Relaxed structures from a DFT study of these cases:
- bis(ethylcyclopentadienyl)ruthenium adsorbed on a full inhibitor layer of butanal (bound by butanal → C4H7O* + ½ H2; 5.6 per nm²) on bare TiN(100)
- the reaction Ru(EtCp)2 → C14H17Ru* + H* (by C-H scission, on the surface's metal atoms; Ru(EtCp)2 = bis(ethylcyclopentadienyl)ruthenium) at a full inhibitor layer of butanal (bound by butanal → C4H7O* + ½ H2; 5.6 per nm²) on bare TiN(100)
- the reaction [C4H7O]* + Ru(EtCp)2 → EtCp* + [C4H7O]Ru(EtCp)* (Ru(EtCp)2 = bis(ethylcyclopentadienyl)ruthenium) at a full inhibitor layer of butanal (bound by butanal → C4H7O* + ½ H2; 5.6 per nm²) on bare TiN(100)
- bis(ethylcyclopentadienyl)ruthenium adsorbed on a full inhibitor layer of butanal (bound by butanal → C4H7O* + ½ H2; 5.6 per nm²), less one molecule per cell, on bare TiN(100)
- the reaction Ru(EtCp)2 → C14H17Ru* + H* (by C-H scission, on the surface's metal atoms; Ru(EtCp)2 = bis(ethylcyclopentadienyl)ruthenium) at a full inhibitor layer of butanal (bound by butanal → C4H7O* + ½ H2; 5.6 per nm²), less one molecule per cell, on bare TiN(100)
- the reaction [C4H7O]* + Ru(EtCp)2 → EtCp* + [C4H7O]Ru(EtCp)* (Ru(EtCp)2 = bis(ethylcyclopentadienyl)ruthenium) at a full inhibitor layer of butanal (bound by butanal → C4H7O* + ½ H2; 5.6 per nm²), less one molecule per cell, on bare TiN(100)

They can include metastable forms and reference structures, such as a clean host or a free molecule. Learned potentials proposed many of the starting structures, and made any amorphous part.

A slab (C54H88N80O10RuTi80), relaxed in r2SCAN+rVV10 with the first 80 atoms held:
313
Lattice="13.3585 0 0 0 13.3585 0 0 0 32.5" pbc="T T F"
N 0 0 6
N 6.679 0 6
Ti 4.676 0.668 6
Ti 11.355 0.668 6
N 2.672 1.336 6
N 9.351 1.336 6
Ti 0.668 2.004 6
Ti 7.347 2.004 6
N 5.343 2.672 6
N 12.023 2.672 6
Ti 3.34 3.34 6
Ti 10.019 3.34 6
N 1.336 4.008 6
N 8.015 4.008 6
Ti 6.011 4.676 6
Ti 12.691 4.676 6
N 4.008 5.343 6
N 10.687 5.343 6
Ti 2.004 6.011 6
Ti 8.683 6.011 6
N 0 6.679 6
N 6.679 6.679 6
Ti 4.676 7.347 6
Ti 11.355 7.347 6
N 2.672 8.015 6
N 9.351 8.015 6
Ti 0.668 8.683 6
Ti 7.347 8.683 6
N 5.343 9.351 6
N 12.023 9.351 6
Ti 3.34 10.019 6
Ti 10.019 10.019 6
N 1.336 10.687 6
N 8.015 10.687 6
Ti 6.011 11.355 6
Ti 12.691 11.355 6
N 4.008 12.023 6
N 10.687 12.023 6
Ti 2.004 12.691 6
Ti 8.683 12.691 6
Ti 0 0 8.112
Ti 6.679 0 8.112
N 4.676 0.668 8.112
N 11.355 0.668 8.112
Ti 2.672 1.336 8.112
Ti 9.351 1.336 8.112
N 0.668 2.004 8.112
N 7.347 2.004 8.112
Ti 5.343 2.672 8.112
Ti 12.023 2.672 8.112
N 3.34 3.34 8.112
N 10.019 3.34 8.112
Ti 1.336 4.008 8.112
Ti 8.015 4.008 8.112
N 6.011 4.676 8.112
N 12.691 4.676 8.112
Ti 4.008 5.343 8.112
Ti 10.687 5.343 8.112
N 2.004 6.011 8.112
N 8.683 6.011 8.112
Ti 0 6.679 8.112
Ti 6.679 6.679 8.112
N 4.676 7.347 8.112
N 11.355 7.347 8.112
Ti 2.672 8.015 8.112
Ti 9.351 8.015 8.112
N 0.668 8.683 8.112
N 7.347 8.683 8.112
Ti 5.343 9.351 8.112
Ti 12.023 9.351 8.112
N 3.34 10.019 8.112
N 10.019 10.019 8.112
Ti 1.336 10.687 8.112
Ti 8.015 10.687 8.112
N 6.011 11.355 8.112
N 12.691 11.355 8.112
Ti 4.008 12.023 8.112
Ti 10.687 12.023 8.112
N 2.004 12.691 8.112
N 8.683 12.691 8.112
Ti 4.67 0.649 10.224
Ti 11.365 0.66 10.22
N 2.675 1.34 10.227
Ti 0.668 1.985 10.215
Ti 7.352 2.02 10.219
N 5.341 2.664 10.242
N 12.021 2.677 10.223
Ti 3.349 3.361 10.213
Ti 10 3.352 10.211
N 1.329 4.006 10.244
Ti 6.016 4.663 10.229
Ti 12.676 4.71 10.207
Ti 2.013 6.013 10.239
Ti 8.711 6.006 10.223
Ti 4.664 7.346 10.23
Ti 11.355 7.354 10.231
Ti 0.646 8.668 10.231
Ti 7.354 8.711 10.223
Ti 3.369 10.033 10.23
Ti 10.033 9.995 10.225
N 1.339 10.677 10.241
Ti 6.002 11.335 10.221
Ti 12.69 11.363 10.229
N 10.683 12.016 10.236
Ti 1.997 12.688 10.224
Ti 8.678 12.675 10.223
N 6.68 13.356 10.238
N 9.354 1.333 10.252
N 8.012 4.011 10.262
N 4.011 5.347 10.264
N 10.688 5.349 10.259
N 0.003 6.683 10.275
N 6.687 6.683 10.255
N 2.667 8.024 10.263
N 9.35 8.012 10.271
N 5.347 9.344 10.27
N 12.026 9.351 10.271
N 8.02 10.689 10.267
N 4.008 12.025 10.267
N 0.001 13.355 10.263
Ti 6.676 0 12.216
Ti 2.662 1.33 12.205
Ti 12.034 2.654 12.193
N 12.678 4.649 12.235
Ti 1.331 10.703 12.219
Ti 10.695 12.043 12.219
N 4.672 0.675 12.326
N 11.352 0.674 12.336
Ti 9.34 1.34 12.322
N 0.667 2.004 12.321
N 7.332 1.977 12.308
Ti 5.348 2.677 12.31
N 3.31 3.324 12.286
N 10.044 3.337 12.269
Ti 1.337 4.01 12.293
N 6.041 4.676 12.315
N 2.031 6.011 12.32
N 8.676 5.989 12.282
Ti 6.67 6.677 12.253
N 4.678 7.324 12.305
N 11.363 7.346 12.311
Ti 2.684 8.007 12.323
N 7.333 8.686 12.298
N 3.327 10.048 12.284
N 10.03 10.032 12.301
N 6.012 11.365 12.316
N 12.695 11.366 12.321
N 2.003 12.693 12.32
N 8.69 12.712 12.321
Ti 8.012 3.999 12.432
Ti 4.005 5.33 12.43
Ti 13.346 6.679 12.445
N 0.672 8.693 12.353
Ti 10.692 5.324 12.548
Ti 9.364 8.01 12.485
Ti 5.358 9.358 12.456
Ti 8.026 10.691 12.508
Ti 13.357 0.015 12.574
Ti 12.035 9.358 12.579
Ti 4.004 12.049 12.571
O 0.116 6.254 14.31
O 9.127 7.967 14.305
O 5.033 9.213 14.333
O 8.028 10.831 14.347
O 0.017 0.031 14.397
O 8.169 3.648 14.357
O 4.189 5.014 14.354
O 10.74 5.317 14.362
O 11.941 9.371 14.408
O 3.972 12.13 14.416
H 3.831 2.365 14.585
C 9.145 2.861 14.739
H 12.942 3.658 14.659
C 4.823 2.742 14.807
C 5.019 4.094 14.787
C 0.898 5.301 14.761
C 3.812 9.155 14.82
H 8.25 0.913 14.869
C 9.163 1.501 14.88
H 10.082 3.379 14.948
C 0.602 3.975 14.864
H 7.537 5.956 14.85
H 3.407 7.068 14.884
C 3.013 8.072 15.016
H 11.287 1.38 15.096
H 1.894 5.615 15.085
H 3.392 10.12 15.1
H 1.559 2.08 15.161
H 5.977 4.461 15.168
C 8.126 7.937 15.177
H 0.333 10.955 15.244
H 6.336 11.602 15.2
H 5.708 0.849 15.327
H 10.281 10.203 15.272
C 7.411 11.466 15.34
H 10.488 13.204 15.282
C 7.306 6.89 15.365
H 0.879 7.905 15.354
C 10.395 0.91 15.527
C 11.136 9.551 15.458
C 10.846 5.732 15.626
C 3.604 12.472 15.65
C 5.678 1.882 15.692
H 6.702 2.259 15.694
C 1.479 3.056 15.659
H 2.483 3.482 15.707
H 8.006 8.859 15.741
C 0.088 12.976 15.662
H 2.865 13.274 15.709
H 5.233 6.79 15.804
H 10.51 6.754 15.787
C 1.773 8.283 15.847
H 1.632 9.36 15.96
C 0.274 11.705 16.029
C 6.176 6.904 16.349
H 13.351 0.418 16.392
H 11.68 3.972 16.387
C 8.041 11.894 16.443
H 9.113 11.732 16.524
C 11.346 4.979 16.615
C 11.301 8.937 16.635
H 6.001 9.05 16.625
H 4.79 11.063 16.63
H 12.144 8.258 16.751
C 4.075 11.872 16.755
C 10.423 1.106 17.044
H 6.242 6.02 16.994
H 4.059 1.619 17.117
C 5.107 1.933 17.107
H 13.298 2.459 17.086
C 0.961 2.85 17.083
H 7.467 4.015 17.222
H 1.988 6.566 17.177
C 1.894 7.654 17.235
C 6.091 8.145 17.227
H 10.278 2.16 17.29
C 0.429 11.231 17.434
H 6.28 12.578 17.383
H 9.633 0.542 17.539
H 11.376 0.783 17.466
H 5.162 2.956 17.481
H 9.563 9.792 17.519
H 7.649 0.278 17.603
H 1.592 2.145 17.633
H 0.95 3.798 17.626
H 13.19 10.321 17.555
H 1.468 10.907 17.57
C 7.353 12.58 17.572
H 5.655 1.297 17.802
H 1.012 7.874 17.843
H 2.773 8.031 17.765
H 9.763 8.086 17.82
C 10.316 9.035 17.754
H 5.216 8.085 17.878
H 6.975 8.251 17.864
C 11.572 5.456 18.015
H 4.098 5.744 18.139
H 12.59 5.866 18.099
H 10.894 6.284 18.241
C 3.722 12.245 18.161
H 2.756 12.76 18.181
C 7.695 4.165 18.268
H 8.169 6.346 18.357
H 0.611 13.16 18.447
C 0.055 12.222 18.526
H 12.35 12.467 18.484
H 4.448 12.969 18.552
H 3.008 10.277 18.787
H 12.139 3.551 18.884
C 8.075 5.401 18.87
H 7.343 10.897 18.944
C 7.66 11.942 18.926
H 10.413 3.908 19.002
H 7.481 2.116 19.148
H 3.78 3.259 19.12
C 11.409 4.347 19.051
C 10.945 9.318 19.117
H 11.412 10.304 19.138
H 4.71 10.577 19.119
C 3.721 11.042 19.102
H 8.734 11.963 19.134
C 4.301 5.432 19.152
C 7.707 3.164 19.285
H 11.717 8.58 19.35
H 0.263 11.8 19.511
C 4.136 4.114 19.673
H 7.15 12.469 19.737
Ru 6.246 4.695 19.839
H 10.195 9.281 19.91
H 11.559 4.729 20.064
H 4.997 7.318 20.145
H 3.472 11.34 20.122
C 4.776 6.263 20.212
C 8.326 5.159 20.255
C 8.104 3.768 20.521
H 3.692 1.424 20.626
H 5.45 1.549 20.669
H 8.64 5.899 20.975
C 4.515 4.111 21.052
C 4.548 1.594 21.283
C 4.909 5.449 21.379
H 9.336 2.585 21.771
C 8.338 3.041 21.808
H 7.63 2.21 21.875
H 4.576 0.778 22.006
C 4.449 2.944 21.986
H 5.241 5.786 22.35
H 3.509 2.991 22.55
H 5.25 3.039 22.726
C 8.234 3.917 23.049
H 7.263 4.413 23.091
H 9.003 4.692 23.053
H 8.358 3.324 23.955

A slab (C54H88N80O10RuTi80), relaxed in r2SCAN+rVV10 with the first 80 atoms held:
313
Lattice="13.3585 0 0 0 13.3585 0 0 0 32.5" pbc="T T F"
N 0 0 6
N 6.679 0 6
Ti 4.676 0.668 6
Ti 11.355 0.668 6
N 2.672 1.336 6
N 9.351 1.336 6
Ti 0.668 2.004 6
Ti 7.347 2.004 6
N 5.343 2.672 6
N 12.023 2.672 6
Ti 3.34 3.34 6
Ti 10.019 3.34 6
N 1.336 4.008 6
N 8.015 4.008 6
Ti 6.011 4.676 6
Ti 12.691 4.676 6
N 4.008 5.343 6
N 10.687 5.343 6
Ti 2.004 6.011 6
Ti 8.683 6.011 6
N 0 6.679 6
N 6.679 6.679 6
Ti 4.676 7.347 6
Ti 11.355 7.347 6
N 2.672 8.015 6
N 9.351 8.015 6
Ti 0.668 8.683 6
Ti 7.347 8.683 6
N 5.343 9.351 6
N 12.023 9.351 6
Ti 3.34 10.019 6
Ti 10.019 10.019 6
N 1.336 10.687 6
N 8.015 10.687 6
Ti 6.011 11.355 6
Ti 12.691 11.355 6
N 4.008 12.023 6
N 10.687 12.023 6
Ti 2.004 12.691 6
Ti 8.683 12.691 6
Ti 0 0 8.112
Ti 6.679 0 8.112
N 4.676 0.668 8.112
N 11.355 0.668 8.112
Ti 2.672 1.336 8.112
Ti 9.351 1.336 8.112
N 0.668 2.004 8.112
N 7.347 2.004 8.112
Ti 5.343 2.672 8.112
Ti 12.023 2.672 8.112
N 3.34 3.34 8.112
N 10.019 3.34 8.112
Ti 1.336 4.008 8.112
Ti 8.015 4.008 8.112
N 6.011 4.676 8.112
N 12.691 4.676 8.112
Ti 4.008 5.343 8.112
Ti 10.687 5.343 8.112
N 2.004 6.011 8.112
N 8.683 6.011 8.112
Ti 0 6.679 8.112
Ti 6.679 6.679 8.112
N 4.676 7.347 8.112
N 11.355 7.347 8.112
Ti 2.672 8.015 8.112
Ti 9.351 8.015 8.112
N 0.668 8.683 8.112
N 7.347 8.683 8.112
Ti 5.343 9.351 8.112
Ti 12.023 9.351 8.112
N 3.34 10.019 8.112
N 10.019 10.019 8.112
Ti 1.336 10.687 8.112
Ti 8.015 10.687 8.112
N 6.011 11.355 8.112
N 12.691 11.355 8.112
Ti 4.008 12.023 8.112
Ti 10.687 12.023 8.112
N 2.004 12.691 8.112
N 8.683 12.691 8.112
Ti 4.67 0.652 10.219
Ti 11.364 0.66 10.22
N 2.674 1.341 10.226
N 9.353 1.332 10.247
Ti 0.667 1.985 10.219
Ti 7.352 2.021 10.213
N 5.34 2.666 10.238
N 12.021 2.676 10.226
Ti 3.347 3.363 10.211
Ti 10.003 3.352 10.211
N 1.327 4.006 10.246
Ti 6.015 4.668 10.231
Ti 12.676 4.71 10.209
Ti 2.013 6.011 10.24
Ti 8.709 6.009 10.228
Ti 4.667 7.343 10.232
Ti 11.354 7.355 10.233
Ti 0.645 8.665 10.228
Ti 7.356 8.712 10.231
Ti 3.37 10.03 10.225
Ti 10.029 9.997 10.231
N 1.338 10.676 10.238
Ti 6.008 11.333 10.22
Ti 12.688 11.362 10.23
N 10.684 12.016 10.237
Ti 1.996 12.689 10.219
Ti 8.679 12.672 10.222
N 6.68 13.357 10.235
N 8.012 4.013 10.261
N 4.011 5.347 10.266
N 10.687 5.349 10.261
N 0.002 6.682 10.276
N 6.688 6.685 10.261
N 2.667 8.022 10.262
N 9.35 8.014 10.274
N 5.348 9.342 10.271
N 12.025 9.352 10.274
N 8.021 10.689 10.272
N 4.01 12.025 10.263
N 0.001 13.355 10.261
Ti 6.674 0.003 12.21
Ti 2.664 1.331 12.205
Ti 12.033 2.651 12.198
N 12.677 4.65 12.239
Ti 1.333 10.7 12.211
Ti 10.696 12.043 12.221
N 4.674 0.678 12.316
N 11.351 0.674 12.342
Ti 9.339 1.339 12.316
N 0.667 1.999 12.339
N 7.327 1.981 12.295
Ti 5.343 2.677 12.302
N 3.31 3.325 12.28
N 10.043 3.333 12.267
Ti 1.334 4.008 12.297
N 6.04 4.677 12.319
N 2.031 6.01 12.324
N 8.68 5.991 12.284
Ti 6.674 6.676 12.266
N 4.676 7.32 12.31
N 11.363 7.346 12.315
Ti 2.68 8.007 12.32
N 0.674 8.691 12.346
N 7.336 8.693 12.307
N 3.326 10.045 12.272
N 10.027 10.039 12.308
N 6.015 11.366 12.316
N 12.697 11.365 12.325
N 2.005 12.692 12.308
N 8.688 12.71 12.318
Ti 8.012 3.995 12.425
Ti 4.006 5.329 12.447
Ti 13.344 6.678 12.451
Ti 9.369 8.018 12.488
Ti 5.359 9.356 12.455
Ti 4.006 12.049 12.534
Ti 0.006 0.013 12.558
Ti 10.689 5.321 12.553
Ti 12.04 9.358 12.586
Ti 8.02 10.708 12.557
O 8.181 3.647 14.347
O 0.114 6.265 14.316
O 9.159 7.99 14.32
O 5.008 9.203 14.324
O 4.174 4.977 14.361
O 10.723 5.279 14.368
O 11.976 9.363 14.408
O 7.989 10.866 14.392
O 3.946 12.137 14.376
O 0.028 13.306 14.407
H 3.759 2.345 14.607
H 8.056 0.945 14.743
C 9.106 2.797 14.72
H 12.917 3.679 14.678
H 7.482 5.998 14.674
C 9.022 1.435 14.808
C 4.764 2.696 14.817
C 4.999 4.04 14.78
C 0.889 5.306 14.773
C 3.78 9.176 14.795
C 0.579 3.985 14.888
H 3.326 7.098 14.923
H 10.067 3.25 14.972
C 2.956 8.117 15.017
H 3.371 10.153 15.036
H 5.976 4.387 15.127
H 1.887 5.614 15.098
H 5.663 0.778 15.153
H 11.096 1.056 15.232
H 1.465 2.066 15.235
C 8.146 7.92 15.175
H 0.144 11.42 15.23
C 7.272 6.901 15.252
H 0.814 8.025 15.309
H 6.24 11.33 15.346
H 10.084 12.99 15.266
C 13.31 12.474 15.45
C 10.109 0.693 15.538
H 10.539 10.302 15.519
C 7.322 11.265 15.477
C 3.4 12.491 15.539
H 2.64 13.276 15.486
C 5.636 1.774 15.613
H 6.656 2.159 15.626
C 10.777 5.647 15.649
H 5.196 6.794 15.624
C 11.309 9.528 15.55
C 1.442 3.063 15.695
H 2.462 3.452 15.705
H 10.412 6.654 15.837
C 1.706 8.379 15.821
H 8.063 8.786 15.83
H 1.591 9.466 15.928
C 6.118 6.878 16.204
H 11.62 3.875 16.372
C 11.258 4.867 16.625
H 12.259 8.001 16.611
C 11.513 8.791 16.648
H 6.019 9.015 16.576
C 7.916 11.534 16.649
H 4.465 11.114 16.682
H 8.999 11.452 16.705
C 3.728 11.913 16.702
C 12.99 12.885 16.682
H 12.789 0.585 16.82
H 6.156 5.965 16.811
C 9.93 0.856 17.049
C 5.116 1.664 17.045
H 4.051 1.423 17.057
C 0.956 2.93 17.14
H 7.384 3.874 17.113
C 6.015 8.077 17.132
H 13.277 2.595 17.18
H 1.804 6.654 17.152
C 1.78 7.745 17.211
H 8.892 0.675 17.327
H 10.168 1.881 17.347
H 10.56 0.172 17.619
H 5.636 0.881 17.6
H 5.261 2.613 17.564
H 1.559 2.203 17.691
H 1.014 3.893 17.655
H 5.087 8.029 17.703
H 2.677 8.066 17.747
H 6.118 11.828 17.747
H 3.995 5.665 17.809
H 0.911 8.022 17.814
H 6.843 8.103 17.846
H 10.099 9.848 17.836
H 0.067 11.102 17.771
H 9.94 8.114 17.908
C 10.685 8.925 17.884
H 11.762 11.599 17.852
C 7.196 11.904 17.904
C 12.79 11.988 17.861
H 2.283 12.913 17.885
C 11.428 5.292 18.048
C 3.165 12.28 18.031
C 7.572 4.069 18.16
H 12.441 5.699 18.185
H 8.082 6.239 18.153
H 7.392 12.954 18.159
H 10.739 6.11 18.277
H 2.087 10.421 18.366
H 3.892 12.887 18.589
C 7.95 5.327 18.716
C 4.159 5.397 18.842
H 3.636 3.226 18.881
H 11.956 3.352 18.865
H 7.425 9.99 18.912
C 2.823 11.05 18.869
H 10.23 3.722 18.951
C 11.229 4.149 19.04
H 3.717 10.44 19.031
H 7.277 2.07 19.126
C 7.618 11.048 19.099
C 7.526 3.115 19.223
C 11.492 8.873 19.18
H 12.23 9.675 19.22
C 13.018 12.698 19.192
H 12.332 0.184 19.298
H 12.029 7.925 19.263
H 8.688 11.16 19.299
H 0.674 13.091 19.273
C 3.97 4.103 19.413
Ru 6.071 4.688 19.639
H 4.819 7.323 19.78
H 8.492 7.94 19.788
H 2.426 11.329 19.847
C 4.596 6.273 19.884
H 7.078 11.34 20.002
H 12.849 12.025 20.034
H 11.359 4.492 20.069
C 8.144 5.167 20.126
H 10.84 8.965 20.052
H 3.651 1.439 20.427
C 7.88 3.791 20.432
H 5.384 1.6 20.715
C 4.3 4.159 20.804
C 8.154 7.616 20.774
H 7.063 7.659 20.78
C 4.683 5.511 21.089
C 8.635 6.205 21.085
H 9.734 6.19 21.08
C 4.402 1.659 21.189
H 7.946 3.346 21.415
H 8.536 8.332 21.503
C 4.186 3.042 21.794
H 4.335 0.882 21.952
H 4.989 5.884 22.056
H 8.331 5.92 22.097
H 3.191 3.083 22.256
H 4.904 3.213 22.601

A slab (C40H70N80O10Ti80), relaxed in r2SCAN+rVV10 with the first 80 atoms held:
280
Lattice="13.3585 0 0 0 13.3585 0 0 0 27.5" pbc="T T F"
N 0 0 6
N 6.679 0 6
Ti 4.676 0.668 6
Ti 11.355 0.668 6
N 2.672 1.336 6
N 9.351 1.336 6
Ti 0.668 2.004 6
Ti 7.347 2.004 6
N 5.343 2.672 6
N 12.023 2.672 6
Ti 3.34 3.34 6
Ti 10.019 3.34 6
N 1.336 4.008 6
N 8.015 4.008 6
Ti 6.011 4.676 6
Ti 12.691 4.676 6
N 4.008 5.343 6
N 10.687 5.343 6
Ti 2.004 6.011 6
Ti 8.683 6.011 6
N 0 6.679 6
N 6.679 6.679 6
Ti 4.676 7.347 6
Ti 11.355 7.347 6
N 2.672 8.015 6
N 9.351 8.015 6
Ti 0.668 8.683 6
Ti 7.347 8.683 6
N 5.343 9.351 6
N 12.023 9.351 6
Ti 3.34 10.019 6
Ti 10.019 10.019 6
N 1.336 10.687 6
N 8.015 10.687 6
Ti 6.011 11.355 6
Ti 12.691 11.355 6
N 4.008 12.023 6
N 10.687 12.023 6
Ti 2.004 12.691 6
Ti 8.683 12.691 6
Ti 0 0 8.112
Ti 6.679 0 8.112
N 4.676 0.668 8.112
N 11.355 0.668 8.112
Ti 2.672 1.336 8.112
Ti 9.351 1.336 8.112
N 0.668 2.004 8.112
N 7.347 2.004 8.112
Ti 5.343 2.672 8.112
Ti 12.023 2.672 8.112
N 3.34 3.34 8.112
N 10.019 3.34 8.112
Ti 1.336 4.008 8.112
Ti 8.015 4.008 8.112
N 6.011 4.676 8.112
N 12.691 4.676 8.112
Ti 4.008 5.343 8.112
Ti 10.687 5.343 8.112
N 2.004 6.011 8.112
N 8.683 6.011 8.112
Ti 0 6.679 8.112
Ti 6.679 6.679 8.112
N 4.676 7.347 8.112
N 11.355 7.347 8.112
Ti 2.672 8.015 8.112
Ti 9.351 8.015 8.112
N 0.668 8.683 8.112
N 7.347 8.683 8.112
Ti 5.343 9.351 8.112
Ti 12.023 9.351 8.112
N 3.34 10.019 8.112
N 10.019 10.019 8.112
Ti 1.336 10.687 8.112
Ti 8.015 10.687 8.112
N 6.011 11.355 8.112
N 12.691 11.355 8.112
Ti 4.008 12.023 8.112
Ti 10.687 12.023 8.112
N 2.004 12.691 8.112
N 8.683 12.691 8.112
Ti 4.668 0.651 10.22
Ti 11.365 0.659 10.218
N 2.674 1.341 10.228
N 9.352 1.331 10.241
Ti 0.668 1.985 10.219
Ti 7.35 2.024 10.212
N 5.339 2.666 10.241
N 12.021 2.676 10.225
Ti 3.347 3.363 10.213
Ti 10.002 3.351 10.208
N 1.327 4.006 10.249
Ti 6.014 4.668 10.231
Ti 12.678 4.711 10.207
Ti 2.012 6.013 10.24
Ti 8.708 6.009 10.227
Ti 4.667 7.344 10.231
Ti 11.354 7.357 10.232
Ti 0.645 8.667 10.229
Ti 7.355 8.712 10.229
Ti 3.37 10.03 10.227
Ti 10.029 9.997 10.23
N 1.339 10.676 10.239
Ti 6.006 11.333 10.217
Ti 12.688 11.36 10.231
N 10.684 12.016 10.236
Ti 1.997 12.688 10.222
Ti 8.679 12.67 10.221
N 6.679 13.357 10.233
N 8.012 4.014 10.262
N 4.01 5.347 10.266
N 10.687 5.35 10.26
N 0.002 6.683 10.275
N 6.688 6.684 10.261
N 2.668 8.023 10.265
N 9.349 8.014 10.275
N 5.348 9.342 10.269
N 12.025 9.352 10.274
N 8.02 10.688 10.269
N 4.009 12.025 10.264
N 0.001 13.354 10.264
Ti 6.675 0.004 12.205
Ti 2.664 1.332 12.208
Ti 12.034 2.651 12.197
N 12.678 4.65 12.238
Ti 1.333 10.699 12.214
Ti 10.694 12.042 12.22
N 4.675 0.68 12.319
N 11.35 0.674 12.34
Ti 9.338 1.336 12.302
N 0.667 2.002 12.338
N 7.326 1.982 12.289
Ti 5.341 2.675 12.304
N 3.31 3.321 12.284
N 10.044 3.332 12.259
Ti 1.327 4.008 12.296
N 6.04 4.676 12.32
N 2.029 6.011 12.326
N 8.678 5.991 12.288
Ti 6.673 6.672 12.266
N 4.678 7.322 12.31
N 11.36 7.353 12.316
Ti 2.687 8.009 12.323
N 0.675 8.692 12.348
N 7.332 8.693 12.296
N 3.329 10.044 12.283
N 10.025 10.037 12.307
N 6.015 11.369 12.309
N 12.696 11.365 12.325
N 2.006 12.691 12.316
N 8.686 12.707 12.32
Ti 8.015 3.996 12.426
Ti 4.001 5.329 12.441
Ti 13.347 6.685 12.45
Ti 10.694 5.319 12.535
Ti 9.367 8.021 12.491
Ti 5.363 9.358 12.458
Ti 8.018 10.707 12.549
Ti 4.01 12.048 12.542
Ti 0.004 0.014 12.553
Ti 12.036 9.359 12.594
O 8.214 3.619 14.341
O 4.153 4.979 14.348
O 0.095 6.282 14.31
O 9.103 7.988 14.314
O 5.066 9.214 14.334
O 10.735 5.263 14.353
O 11.979 9.389 14.412
O 7.965 10.828 14.386
O 3.991 12.148 14.381
O 0.024 13.336 14.401
H 7.965 0.96 14.739
H 3.737 2.336 14.715
C 9.118 2.735 14.688
H 12.813 3.739 14.749
C 8.965 1.381 14.79
C 4.981 4.046 14.774
C 0.848 5.311 14.786
C 3.846 9.162 14.826
C 4.739 2.711 14.895
H 10.108 3.148 14.899
C 0.489 4.011 14.948
H 7.794 5.787 14.922
H 3.465 7.075 14.932
C 3.059 8.077 15.047
H 5.973 4.394 15.073
H 1.86 5.599 15.086
C 8.045 7.86 15.112
H 3.425 10.13 15.089
H 11.015 0.854 15.167
H 6.494 11.978 15.241
H 9.896 12.86 15.189
C 7.397 6.705 15.349
H 5.679 0.846 15.405
H 1.286 2.066 15.38
H 0.93 7.887 15.387
H 0.358 11.542 15.358
C 10.012 0.553 15.48
C 7.39 11.384 15.451
C 0.042 12.581 15.5
C 10.655 5.662 15.619
H 7.74 8.789 15.589
C 11.447 9.669 15.6
H 10.873 10.599 15.639
C 3.505 12.482 15.574
H 2.707 13.231 15.566
H 6.646 2.29 15.73
H 10.302 6.682 15.746
C 5.636 1.881 15.764
C 1.319 3.085 15.785
H 2.357 3.422 15.76
H 5.34 6.398 15.865
C 1.819 8.276 15.88
H 1.651 9.354 16.003
C 6.295 6.589 16.365
H 11.331 3.884 16.513
H 12.142 7.962 16.576
C 10.968 4.896 16.672
H 5.86 8.683 16.726
C 11.575 8.885 16.677
H 4.707 11.172 16.666
C 7.842 11.215 16.702
C 3.925 11.926 16.719
C 13.041 13.041 16.704
H 12.721 0.718 16.772
H 8.708 10.573 16.842
C 9.865 0.685 16.997
H 6.49 5.694 16.969
C 5.135 1.896 17.211
C 0.851 3.069 17.244
H 2.141 6.552 17.169
H 8.814 0.617 17.279
H 4.107 1.533 17.276
H 10.224 1.665 17.323
H 13.157 2.79 17.328
C 1.965 7.627 17.258
C 6.131 7.787 17.286
H 10.416 13.272 17.536
H 5.158 2.916 17.602
H 6.412 12.494 17.614
H 0.962 4.062 17.686
H 1.433 2.356 17.834
H 7.059 7.999 17.824
H 2.81 8.053 17.803
H 5.756 1.267 17.853
H 1.061 7.769 17.856
H 0.267 11.348 17.853
C 7.233 11.837 17.915
C 12.958 12.209 17.94
H 2.518 12.943 17.926
H 5.346 7.6 18.021
C 10.923 9.174 17.99
H 10.547 10.202 17.996
H 11.95 11.785 18.025
C 10.805 5.35 18.083
H 10.422 6.373 18.085
H 10.036 8.536 18.11
C 3.349 12.243 18.056
H 2.157 10.431 18.199
H 8.88 4.402 18.414
H 7.976 12.475 18.407
H 5.956 10.189 18.536
H 11.781 5.376 18.586
H 4.095 12.756 18.678
C 2.88 10.99 18.795
H 10.256 3.426 18.931
C 9.866 4.445 18.883
C 6.744 10.82 18.946
H 3.721 10.322 18.995
H 12.735 9.579 19.121
H 0.888 0.063 19.217
H 12.185 7.908 19.214
C 11.848 8.946 19.183
C 13.241 12.998 19.216
H 12.536 0.47 19.314
H 7.56 10.162 19.258
H 2.417 11.242 19.752
H 6.357 11.321 19.836
H 9.745 4.803 19.907
H 11.34 9.161 20.125
H 13.138 12.367 20.1
